Relaxed crystal structures

KHf4N5 (R-3m), relaxed in r2SCAN:
{"group": "R-3m", "cell": {"a": 3.236, "c": 42.764}, "sites": [["K", "3a", 0, 0, 0], ["Hf", "6c", 0, 0, 0.4062], ["Hf", "6c", 0, 0, 0.1959], ["N", "6c", 0, 0, 0.2833], ["N", "6c", 0, 0, 0.1061], ["N", "3b", 0, 0, 0.5]]}

CsHf4N5 (R-3m), relaxed in r2SCAN:
{"group": "R-3m", "cell": {"a": 3.266, "c": 44.738}, "sites": [["Cs", "3a", 0, 0, 0], ["Hf", "6c", 0, 0, 0.4104], ["Hf", "6c", 0, 0, 0.1946], ["N", "6c", 0, 0, 0.2774], ["N", "6c", 0, 0, 0.1092], ["N", "3b", 0, 0, 0.5]]}

Cs2Hf12N15 (C2/m), relaxed in r2SCAN:
{"group": "C2/m", "cell": {"a": 5.616, "b": 9.727, "c": 15.194, "beta": 97.01}, "sites": [["Cs", "4g", 0, 0.3334, 0], ["N", "4i", 0.7222, 0, 0.1711], ["N", "8j", 0.726, 0.3323, 0.1713], ["Hf", "4i", 0.4099, 0, 0.2314], ["Hf", "8j", 0.4115, 0.3341, 0.2302], ["N", "4i", 0.1098, 0, 0.3295], ["N", "8j", 0.111, 0.3333, 0.3301], ["Hf", "4i", 0.8094, 0, 0.4156], ["Hf", "8j", 0.8037, 0.3313, 0.4158], ["N", "2d", 0.5, 0, 0.5], ["N", "4h", 0.5, 0.3337, 0.5]]}

RbHf6N8 (P2/m), relaxed in r2SCAN:
{"group": "P2/m", "cell": {"a": 5.594, "b": 3.25, "c": 12.407, "beta": 99.26}, "sites": [["Rb", "1a", 0, 0, 0], ["N", "2m", 0.3915, 0, 0.2027], ["N", "2n", 0.8963, 0.5, 0.1998], ["Hf", "2m", 0.7516, 0, 0.2694], ["Hf", "2n", 0.2552, 0.5, 0.274], ["N", "2m", 0.1295, 0, 0.3984], ["N", "2n", 0.6309, 0.5, 0.3975], ["Hf", "1g", 0.5, 0, 0.5], ["Hf", "1f", 0, 0.5, 0.5]]}

Rb2Hf9N12 (P31m), relaxed in r2SCAN:
{"group": "P31m", "cell": {"a": 5.607, "c": 12.21}, "sites": [["Rb", "2b", "1/3", "2/3", 0], ["N", "3c", 0.3363, 0, 0.1938], ["Hf", "3c", 0.6687, 0, 0.2685], ["N", "1a", 0, 0, 0.3907], ["N", "2b", "1/3", "2/3", 0.3919], ["Hf", "3c", 0.3325, 0, 0.4953], ["N", "3c", 0.6676, 0, 0.5987], ["Hf", "1a", 0, 0, 0.7288], ["Hf", "2b", "1/3", "2/3", 0.7201], ["N", "3c", 0.3371, 0, 0.7965]]}

Cs2Hf9N12 (C2/m), relaxed in r2SCAN:
{"group": "C2/m", "cell": {"a": 5.631, "b": 9.753, "c": 12.634, "beta": 98.54}, "sites": [["Cs", "4g", 0, 0.3333, 0], ["N", "4i", 0.4047, 0, 0.2068], ["N", "8j", 0.4011, 0.3322, 0.2068], ["Hf", "4i", 0.7612, 0, 0.2783], ["Hf", "8j", 0.7585, 0.3343, 0.2784], ["N", "4i", 0.1328, 0, 0.3985], ["N", "8j", 0.1332, 0.3334, 0.3996], ["Hf", "2d", 0.5, 0, 0.5], ["Hf", "4h", 0.5, 0.3331, 0.5]]}

RbHf4N5 (R-3m), relaxed in r2SCAN:
{"group": "R-3m", "cell": {"a": 3.233, "c": 87.931}, "sites": [["N", "3a", 0, 0, 0], ["Hf", "6c", 0, 0, 0.3495], ["N", "6c", 0, 0, 0.6939], ["Rb", "6c", 0, 0, 0.0533], ["N", "6c", 0, 0, 0.4128], ["Hf", "6c", 0, 0, 0.7573], ["N", "6c", 0, 0, 0.1068], ["Hf", "6c", 0, 0, 0.4556], ["N", "6c", 0, 0, 0.1382], ["Hf", "6c", 0, 0, 0.8178], ["N", "3b", 0, 0, 0.5]]}

RbHf4N5 (P63mc), relaxed in r2SCAN:
{"group": "P6_3mc", "cell": {"a": 3.233, "c": 29.311}, "sites": [["Rb", "2b", "1/3", "2/3", 0], ["N", "2b", "1/3", "2/3", 0.5767], ["Hf", "2a", 0, 0, 0.1107], ["N", "2b", "1/3", "2/3", 0.1584], ["Hf", "2b", "1/3", "2/3", 0.7053], ["N", "2b", "1/3", "2/3", 0.2528], ["Hf", "2a", 0, 0, 0.2917], ["N", "2b", "1/3", "2/3", 0.838], ["Hf", "2b", "1/3", "2/3", 0.3872], ["N", "2a", 0, 0, 0.4198]]}
